Relaxed structures from a DFT study of F on O's site in amorphous Ga-Zn oxide (Ga:Zn = 2:1)

They can include metastable forms and reference structures, such as a clean host or a free molecule. Learned potentials proposed many of the starting structures, and made any amorphous part.

A periodic cell (FGa48O95Zn24, charge +1), relaxed in r2SCAN:
168
Lattice="12.835 0 0 0 12.835 0 0 0 12.835" pbc="T T T"
Ga 5.019 2.153 0.046
O 1.162 12.802 0.003
Ga 9.164 8.001 0.061
O 1.401 9.983 0.243
Ga 10.914 3.25 0.332
O 9.241 3.741 0.319
O 3.729 8.265 0.405
O 6.742 2.541 0.492
O 11.582 12.133 0.547
O 9.017 0.333 0.575
O 2.923 5.473 0.618
O 9.381 9.828 0.632
Ga 1.895 1.413 0.765
O 10.844 7.223 0.844
O 5.627 5.951 0.866
Ga 3.247 9.967 0.874
O 0.7 7.059 1.027
Ga 0.255 11.172 1.144
O 3.602 1.834 1.164
Ga 7.593 1.16 1.491
Ga 4.083 6.853 1.503
O 8.523 7.016 1.539
O 6.19 0.01 1.576
O 12.018 9.79 1.922
Zn 10.623 0.39 1.992
O 11.104 2.499 2.013
Zn 1.589 5.574 1.991
Ga 6.868 6.602 2.062
Ga 0.065 8.221 2.299
Ga 10.222 10.018 2.285
O 1.063 1.684 2.439
Ga 10.128 6.902 2.605
O 5.536 7.823 2.574
O 3.651 10.567 2.583
O 0.037 4.75 2.668
O 1.068 11.64 2.77
O 8.165 2.171 2.887
Ga 12.661 2.978 2.932
O 4.993 3.838 2.851
O 9.811 11.669 2.94
Zn 5.052 12.035 2.941
Zn 3.747 2.331 3.056
Zn 9.602 3.417 3.136
O 3.148 6.326 3.086
Zn 6.778 3.488 3.349
O 1.556 8.665 3.302
O 9.582 8.658 3.36
O 10.226 5.253 3.546
O 7.267 5.44 3.45
O 11.839 7.282 3.461
Ga 0.557 0.307 3.684
Ga 2.151 10.362 3.682
O 11.578 0.592 3.871
O 4.482 0.788 3.883
Ga 4.08 4.939 3.971
Ga 5.657 9.011 3.954
O 6.156 10.785 4.013
O 2.731 3.644 4.148
Ga 12.115 5.662 4.303
Zn 2.059 7.294 4.557
Ga 10.148 12.015 4.731
O 12.602 3.09 4.785
O 7.071 8.062 4.87
Ga 8.719 8.936 4.965
O 0.989 5.671 5.146
Ga 6.779 6.191 5.05
O 6.648 2.787 5.196
O 9.641 3.091 5.173
O 4.325 9.004 5.203
O 1.331 0.561 5.298
Ga 5.422 1.38 5.331
Ga 1.373 3.825 5.333
O 4.983 5.865 5.307
O 8.677 10.768 5.327
O 2.143 10.624 5.451
Zn 11.22 1.881 5.559
Zn 9.641 4.986 5.551
Ga 6.96 11.352 5.595
O 11.492 11.261 5.696
O 9.502 0.595 5.824
Ga 8.209 2.025 5.851
O 6.82 0.321 5.994
O 11.298 5.779 6.054
Ga 2.861 0.68 6.312
O 7.949 5.539 6.296
Ga 3.938 10.507 6.26
O 4.242 12.322 6.308
O 4.056 2.119 6.375
O 2.499 7.331 6.443
Zn 4.418 7.472 6.403
O 9.58 8.396 6.448
Zn 0.136 12.289 6.523
O 12.604 8.563 6.612
Zn 11.035 9.709 6.726
Zn 1.467 9.314 6.911
O 5.984 10.584 7.04
O 1.846 3.912 7.099
O 11.884 0.985 7.238
Ga 1.924 5.782 7.3
Ga 11.972 6.992 7.263
Zn 9.97 0.023 7.627
O 8.072 2.855 7.666
Zn 9.02 7.294 7.842
O 3.065 10.073 7.845
Zn 5.704 12.445 7.837
O 1.966 0.527 7.945
Ga 7.458 4.646 7.876
Zn 4.712 2.986 7.971
O 5.492 7.484 7.972
O 0.513 11.055 8.032
O 5.666 4.604 8.315
O 0.474 6.274 8.358
O 10.442 10.993 8.445
Zn 1.867 2.496 8.521
Zn 6.007 9.267 8.482
O 10.831 7.576 8.601
O 8.037 12.571 8.566
O 5.915 1.426 8.742
Ga 2.303 11.611 8.668
O 2.958 5.96 8.878
O 8.246 5.966 8.9
Ga 11.892 1.42 9.018
Ga 7.794 1.57 9.019
Ga 4.801 6.113 8.987
O 10.084 1.357 9.211
O 4.174 12.219 9.284
Ga 12.079 11.058 9.357
O 3.496 2.549 9.504
O 7.775 9.651 9.511
Ga 8.825 11.144 9.463
O 0.19 2.755 9.581
Ga 1.43 6.621 9.937
Ga 4.489 1.092 9.954
O 12.324 12.736 10.179
Ga 11.333 7.933 10.289
O 5.192 9.373 10.393
O 2.018 11.022 10.419
O 12.278 9.604 10.527
Zn 8.189 6.529 10.713
O 2.184 8.129 10.663
Zn 3.982 10.918 10.721
O 8.065 1.983 10.812
O 4.886 6.401 10.803
F 1.627 4.862 10.905
O 12.646 6.851 11.019
O 9.629 11.775 11.035
Zn 9.656 0.904 11.075
O 9.837 7.542 11.218
Ga 6.882 9.431 11.172
Ga 1.223 9.593 11.226
Ga 0.14 3.314 11.305
Zn 4.033 8.049 11.328
O 7.292 4.882 11.384
O 5.038 0.813 11.657
O 11.602 1.957 11.929
O 4.588 3.729 11.941
Ga 12.381 0.223 11.995
Ga 5.651 5.292 12.013
O 7.432 7.91 11.991
Ga 7.894 3.309 12.056
O 7.158 11.002 12.09
Ga 2.858 4.173 12.258
O 1.583 2.835 12.397
O 12.09 4.511 12.448
O 4.128 11.057 12.6
Ga 8.858 11.427 12.681
Zn 5.693 12.09 12.726
Ga 12.222 6.394 12.773

A periodic cell (FGa48O95Zn24, charge +1), relaxed in HSE06:
168
Lattice="12.835 0 0 0 12.835 0 0 0 12.835" pbc="T T T"
Ga 5.016 2.154 0.04
O 1.175 12.815 0
Ga 9.163 8.008 0.057
O 1.398 9.993 0.234
Ga 10.924 3.246 0.324
O 9.255 3.727 0.278
O 3.727 8.271 0.416
O 6.745 2.523 0.467
O 11.6 12.145 0.546
O 9.007 0.314 0.611
O 2.926 5.48 0.63
O 9.383 9.832 0.632
Ga 1.899 1.422 0.765
O 10.83 7.206 0.837
O 5.629 5.965 0.867
Ga 3.242 9.974 0.866
O 0.68 7.054 1.027
Ga 0.247 11.164 1.143
O 3.601 1.851 1.16
Ga 7.585 1.159 1.493
Ga 4.085 6.859 1.507
O 8.517 7.034 1.538
O 6.179 0.016 1.577
O 12.009 9.781 1.906
Zn 10.622 0.376 1.997
O 11.113 2.513 2.008
Zn 1.587 5.59 1.998
Ga 6.868 6.612 2.062
Ga 0.055 8.22 2.293
Ga 10.218 10.011 2.286
O 1.065 1.685 2.436
Ga 10.118 6.902 2.597
O 5.541 7.83 2.577
O 3.624 10.581 2.571
O 0.041 4.744 2.673
O 1.044 11.634 2.77
O 8.159 2.193 2.866
Ga 12.666 2.976 2.935
O 4.996 3.845 2.859
Zn 5.047 12.037 2.947
O 9.826 11.654 2.955
Zn 3.752 2.341 3.056
Zn 9.618 3.406 3.138
O 3.158 6.331 3.09
O 1.538 8.662 3.299
Zn 6.779 3.499 3.354
O 7.27 5.451 3.445
O 11.824 7.285 3.445
O 9.579 8.656 3.363
O 10.224 5.257 3.545
Ga 0.554 0.311 3.676
Ga 2.132 10.358 3.666
O 11.582 0.6 3.864
O 4.485 0.798 3.885
Ga 4.085 4.947 3.973
Ga 5.664 9.004 3.962
O 6.143 10.779 4.019
O 2.744 3.656 4.166
Ga 12.103 5.675 4.288
Zn 2.054 7.292 4.557
Ga 10.123 12.004 4.744
O 12.629 3.071 4.783
O 7.079 8.057 4.868
Ga 6.792 6.19 5.046
Ga 8.72 8.936 4.966
O 0.968 5.684 5.119
O 6.662 2.767 5.189
O 9.65 3.084 5.174
O 4.341 8.995 5.213
O 1.336 0.52 5.287
Ga 5.427 1.378 5.329
Ga 1.371 3.859 5.324
O 5.002 5.863 5.301
O 8.653 10.764 5.32
O 2.143 10.588 5.436
Zn 11.231 1.874 5.552
Zn 9.652 4.977 5.551
Ga 6.941 11.345 5.602
O 11.47 11.261 5.701
O 9.491 0.593 5.824
Ga 8.219 2.028 5.855
O 6.8 0.307 6.004
O 11.302 5.784 6.051
Ga 2.856 0.675 6.304
O 7.953 5.53 6.293
Ga 3.92 10.491 6.253
O 4.219 12.302 6.291
O 4.065 2.098 6.384
O 2.51 7.301 6.44
Zn 4.428 7.458 6.402
O 9.57 8.406 6.453
Zn 0.119 12.287 6.517
O 12.601 8.556 6.634
Zn 11.035 9.704 6.731
Zn 1.456 9.324 6.911
O 5.974 10.586 7.049
O 1.855 3.93 7.088
O 11.888 0.986 7.239
Ga 1.948 5.781 7.33
Ga 11.986 6.977 7.268
Zn 9.976 0.048 7.641
O 8.059 2.852 7.666
Zn 9.038 7.285 7.845
O 3.052 10.082 7.84
Zn 5.645 12.446 7.812
O 1.969 0.532 7.938
Ga 7.46 4.648 7.874
Zn 4.721 2.981 7.976
O 5.485 7.483 7.985
O 0.507 11.065 8.032
O 5.67 4.608 8.312
O 0.49 6.276 8.366
Zn 1.876 2.506 8.515
Zn 6.004 9.267 8.491
O 10.448 10.998 8.462
O 10.842 7.551 8.604
O 8.081 12.592 8.574
O 5.903 1.406 8.743
Ga 2.294 11.617 8.662
O 2.968 5.965 8.899
O 8.25 5.958 8.898
Ga 11.918 1.424 9.017
Ga 7.767 1.568 9.012
Ga 4.81 6.112 8.999
O 10.12 1.397 9.206
O 4.154 12.224 9.284
Ga 12.083 11.061 9.362
O 3.504 2.546 9.499
O 7.769 9.675 9.519
Ga 8.832 11.152 9.466
O 0.209 2.755 9.587
Ga 4.48 1.087 9.956
Ga 1.432 6.622 9.95
O 12.322 12.735 10.186
Ga 11.336 7.928 10.287
O 5.193 9.372 10.404
O 2.007 11.014 10.406
O 12.281 9.598 10.516
Zn 8.205 6.51 10.721
O 2.182 8.129 10.673
Zn 3.969 10.91 10.711
O 8.066 1.982 10.791
O 4.895 6.397 10.81
F 1.64 4.875 10.92
Zn 9.661 0.904 11.027
O 12.646 6.854 11.023
O 9.612 11.785 11.045
O 9.845 7.543 11.22
Ga 6.882 9.438 11.176
Ga 1.218 9.592 11.223
Ga 0.147 3.312 11.309
Zn 4.035 8.041 11.337
O 7.288 4.875 11.394
O 5.025 0.816 11.657
O 11.628 1.96 11.933
Ga 12.4 0.23 11.997
Ga 7.896 3.298 12.042
O 4.583 3.737 11.956
Ga 5.653 5.29 12.022
O 7.447 7.919 11.979
O 7.153 10.996 12.108
Ga 2.858 4.181 12.276
O 1.587 2.847 12.405
O 12.091 4.511 12.44
O 4.126 11.049 12.588
Ga 8.848 11.431 12.689
Zn 5.685 12.089 12.731
Ga 12.212 6.39 12.769

A periodic cell (FGa48O95Zn24, charge -1), relaxed in r2SCAN:
168
Lattice="12.835 0 0 0 12.835 0 0 0 12.835" pbc="T T T"
Ga 12.204 6.368 0.086
Ga 9.17 8.034 0.081
O 1.425 10.018 0.224
O 6.635 2.562 0.427
Ga 10.877 3.262 0.378
O 9.175 3.67 0.401
O 3.741 8.268 0.384
O 8.998 0.366 0.62
Ga 1.82 1.692 0.601
O 9.373 9.877 0.625
O 11.634 12.166 0.553
O 2.924 5.415 0.675
O 5.618 5.964 0.853
O 10.844 7.306 0.928
Ga 3.27 9.972 0.867
O 3.544 1.901 1.113
O 0.699 7.073 1.145
Ga 0.278 11.185 1.139
Ga 7.532 1.219 1.462
Ga 4.028 6.813 1.467
O 8.512 7.026 1.546
O 6.24 12.792 1.597
Zn 10.622 0.407 1.986
Zn 1.59 5.526 2.014
O 12.036 9.82 1.954
O 11.066 2.506 2.074
Ga 6.846 6.622 2.05
Ga 10.228 10.039 2.269
O 1.036 1.784 2.369
Ga 0.053 8.244 2.385
O 5.53 7.842 2.568
O 3.661 10.558 2.591
Ga 10.098 6.938 2.653
O 1.11 11.669 2.748
O 0.018 4.807 2.776
O 8.116 2.211 2.868
O 4.988 3.855 2.865
O 9.827 11.68 2.943
Zn 5.055 12.038 2.934
Zn 3.714 2.359 2.997
Ga 12.629 3.031 2.958
Zn 9.569 3.447 3.132
O 3.159 6.351 3.122
Zn 6.765 3.523 3.36
O 7.261 5.465 3.446
O 1.539 8.693 3.389
O 9.552 8.697 3.358
Ga 0.615 0.378 3.611
O 10.206 5.289 3.59
O 11.794 7.347 3.554
Ga 2.159 10.39 3.7
O 4.499 0.826 3.838
O 11.628 0.557 3.872
Ga 4.084 4.958 3.987
Ga 5.67 9.006 3.954
O 6.163 10.783 4.014
O 2.734 3.664 4.164
Ga 12.122 5.731 4.368
Zn 2.085 7.295 4.606
Ga 10.213 11.988 4.724
O 12.646 3.052 4.818
O 7.09 8.063 4.884
Ga 8.735 8.943 4.994
Ga 6.814 6.189 5.069
O 1.397 0.536 5.236
O 6.683 2.813 5.21
O 9.676 3.063 5.151
O 0.993 5.709 5.176
O 4.344 8.998 5.211
Ga 5.457 1.402 5.282
O 5.019 5.857 5.327
O 8.704 10.771 5.335
Ga 1.38 3.874 5.358
Zn 11.262 1.838 5.549
O 2.161 10.628 5.48
Zn 9.703 4.947 5.585
Ga 6.99 11.363 5.575
O 11.534 11.187 5.692
O 9.547 0.566 5.804
Ga 8.243 1.999 5.832
O 6.868 0.342 5.928
O 11.344 5.749 6.142
Ga 2.914 0.668 6.27
O 4.101 2.113 6.348
O 8.009 5.532 6.294
Ga 3.975 10.509 6.257
O 4.308 12.316 6.263
Zn 4.463 7.47 6.421
O 2.551 7.303 6.5
O 9.614 8.386 6.461
Zn 0.221 12.222 6.474
O 12.685 8.456 6.683
Zn 11.132 9.614 6.717
Zn 1.537 9.246 6.965
O 6.034 10.591 7.031
O 1.882 3.913 7.113
O 11.926 0.893 7.198
Ga 2.051 5.764 7.447
Ga 12.117 6.875 7.407
O 8.161 2.83 7.643
Zn 10.029 12.771 7.587
O 3.13 10.057 7.846
Zn 5.775 12.44 7.834
O 2.012 0.462 7.886
Zn 4.794 3.001 7.921
Ga 7.572 4.619 7.88
Zn 9.119 7.259 7.858
O 5.62 7.496 7.927
O 0.545 11.004 8.032
O 5.792 4.579 8.305
Zn 1.915 2.449 8.515
O 0.62 6.222 8.537
Zn 6.078 9.278 8.485
O 10.473 10.945 8.459
O 8.059 12.531 8.522
O 10.91 7.519 8.65
O 6.005 1.41 8.721
Ga 2.336 11.581 8.66
O 3.17 5.853 8.9
O 8.297 5.963 8.917
Ga 11.925 1.365 8.972
Ga 7.905 1.54 9.003
Ga 4.971 6.116 8.968
O 10.102 1.289 9.144
O 4.22 12.213 9.274
O 3.582 2.535 9.397
Ga 12.113 10.999 9.368
O 7.808 9.668 9.541
Ga 8.866 11.155 9.482
O 0.333 2.51 9.609
Ga 4.55 1.096 9.907
O 12.295 12.677 10.183
F 11.311 4.248 10.325
Ga 1.568 6.314 10.265
Ga 11.396 7.831 10.356
O 5.218 9.411 10.373
O 2.048 10.968 10.403
O 12.308 9.548 10.536
O 2.214 8.058 10.648
Zn 8.209 6.52 10.746
Zn 4.001 10.934 10.732
O 8.13 1.99 10.797
O 5.11 6.535 10.756
Zn 9.774 0.981 11.079
O 9.607 11.834 11.054
Ga 12.702 3.442 11.167
O 12.681 6.836 11.198
Ga 1.256 9.516 11.207
Ga 6.886 9.469 11.193
O 9.852 7.529 11.256
Zn 4.055 8.061 11.279
O 7.291 4.886 11.407
O 4.993 0.912 11.649
O 4.416 3.899 11.836
O 11.488 1.936 11.945
Ga 2.599 4.605 11.872
Ga 12.417 0.266 11.976
Ga 7.88 3.299 12.05
Ga 5.622 5.307 11.991
O 7.457 7.96 12.014
O 7.12 11.062 12.089
O 1.482 3.05 12.189
O 4.16 11.07 12.608
Ga 8.812 11.489 12.688
Zn 5.657 12.212 12.714
O 1.202 0.123 12.789
Ga 4.861 2.361 12.768
O 12.155 4.501 12.79

A periodic cell (FGa48O95Zn24, charge -1), relaxed in HSE06:
168
Lattice="12.835 0 0 0 12.835 0 0 0 12.835" pbc="T T T"
Ga 12.194 6.366 0.079
Ga 9.168 8.038 0.079
O 1.42 10.027 0.214
O 6.639 2.547 0.411
Ga 10.884 3.256 0.373
O 9.186 3.657 0.376
O 3.741 8.278 0.395
Ga 1.828 1.703 0.6
O 9.372 9.879 0.627
O 11.66 12.178 0.552
O 8.989 0.347 0.653
O 2.926 5.435 0.672
O 5.619 5.978 0.855
O 10.83 7.287 0.923
Ga 3.264 9.982 0.859
O 3.546 1.921 1.112
O 0.679 7.068 1.146
Ga 0.261 11.162 1.143
Ga 7.528 1.217 1.465
Ga 4.03 6.82 1.466
O 8.505 7.042 1.548
O 6.228 12.802 1.6
O 12.02 9.803 1.94
Zn 10.625 0.393 1.989
Zn 1.591 5.539 2.014
O 11.078 2.512 2.069
Ga 6.844 6.631 2.053
Ga 10.217 10.026 2.273
O 1.039 1.779 2.367
Ga 0.042 8.236 2.383
Ga 10.089 6.932 2.647
O 5.537 7.849 2.573
O 3.635 10.573 2.58
O 1.083 11.658 2.747
O 0.025 4.796 2.776
O 8.111 2.227 2.853
O 4.992 3.862 2.873
Zn 5.053 12.039 2.941
Zn 3.725 2.367 2.999
Ga 12.638 3.024 2.959
O 9.845 11.665 2.956
Zn 9.586 3.43 3.135
O 3.168 6.354 3.12
Zn 6.769 3.533 3.367
O 7.264 5.475 3.444
O 1.521 8.689 3.386
O 9.55 8.69 3.363
O 11.781 7.341 3.543
Ga 0.611 0.375 3.604
O 10.207 5.288 3.589
Ga 2.143 10.384 3.687
O 4.501 0.832 3.846
O 11.631 0.563 3.868
Ga 4.089 4.965 3.987
Ga 5.679 9 3.964
O 6.154 10.778 4.022
O 2.747 3.675 4.179
Ga 12.113 5.731 4.356
Zn 2.08 7.29 4.602
Ga 10.195 11.98 4.736
O 12.668 3.04 4.814
O 7.096 8.06 4.887
Ga 8.735 8.942 4.996
Ga 6.824 6.188 5.068
O 1.405 0.501 5.223
O 6.694 2.795 5.206
O 9.682 3.055 5.156
O 0.978 5.714 5.153
O 4.36 8.992 5.222
Ga 5.461 1.4 5.285
O 5.032 5.858 5.32
O 8.685 10.766 5.325
Ga 1.38 3.896 5.351
Zn 11.271 1.833 5.543
O 2.163 10.597 5.465
Zn 9.711 4.939 5.585
Ga 6.976 11.358 5.583
O 11.518 11.188 5.694
O 9.538 0.563 5.804
Ga 8.248 1.998 5.84
O 6.854 0.332 5.938
O 11.348 5.751 6.139
Ga 2.913 0.66 6.261
O 8.011 5.521 6.29
Ga 3.961 10.497 6.25
O 4.293 12.299 6.252
O 4.109 2.093 6.359
Zn 4.466 7.458 6.423
O 2.555 7.281 6.495
O 9.607 8.395 6.464
Zn 0.206 12.224 6.473
O 12.683 8.45 6.697
Zn 11.135 9.609 6.714
Zn 1.533 9.246 6.961
O 6.03 10.596 7.041
O 1.884 3.927 7.104
O 11.929 0.898 7.198
Ga 12.124 6.865 7.409
Ga 2.064 5.763 7.465
O 8.147 2.827 7.647
Zn 10.027 12.791 7.6
O 3.119 10.066 7.841
Zn 5.729 12.444 7.817
O 2.016 0.463 7.875
Zn 4.801 2.994 7.932
Ga 7.573 4.622 7.879
Zn 9.136 7.256 7.866
O 5.611 7.496 7.94
O 0.538 11.013 8.032
O 5.796 4.582 8.302
Zn 1.922 2.456 8.509
O 0.629 6.225 8.538
Zn 6.076 9.279 8.493
O 10.474 10.954 8.475
O 8.089 12.549 8.531
O 5.995 1.395 8.729
O 10.921 7.506 8.653
Ga 2.326 11.585 8.653
O 3.179 5.854 8.908
O 8.3 5.958 8.914
Ga 11.944 1.364 8.971
Ga 7.884 1.54 9.003
Ga 4.975 6.113 8.977
O 10.129 1.317 9.137
O 4.202 12.22 9.275
O 3.585 2.53 9.399
Ga 12.113 11.004 9.371
Ga 8.87 11.166 9.488
O 0.351 2.495 9.62
O 7.801 9.692 9.551
Ga 4.541 1.092 9.913
O 12.289 12.676 10.189
F 11.365 4.271 10.287
Ga 1.561 6.321 10.272
Ga 11.396 7.834 10.357
O 5.218 9.41 10.384
O 2.038 10.961 10.39
O 12.308 9.548 10.528
O 2.212 8.06 10.659
Zn 3.989 10.927 10.722
O 8.137 1.996 10.784
O 5.108 6.525 10.763
Zn 8.223 6.505 10.751
Zn 9.786 0.988 11.047
O 9.591 11.847 11.064
Ga 12.715 3.443 11.165
O 12.679 6.85 11.202
Ga 1.251 9.516 11.201
Ga 6.886 9.476 11.196
O 9.857 7.532 11.258
Zn 4.056 8.053 11.288
O 7.29 4.881 11.421
O 4.986 0.914 11.65
O 11.499 1.939 11.939
O 4.417 3.905 11.851
Ga 2.604 4.613 11.88
Ga 12.438 0.277 11.975
Ga 7.882 3.292 12.044
Ga 5.625 5.307 12.001
O 7.468 7.968 12.002
O 7.117 11.056 12.106
O 1.482 3.071 12.204
O 4.154 11.068 12.597
Ga 8.804 11.491 12.695
Zn 5.649 12.209 12.72
O 1.221 0.15 12.766
Ga 4.864 2.361 12.765
O 12.141 4.505 12.773
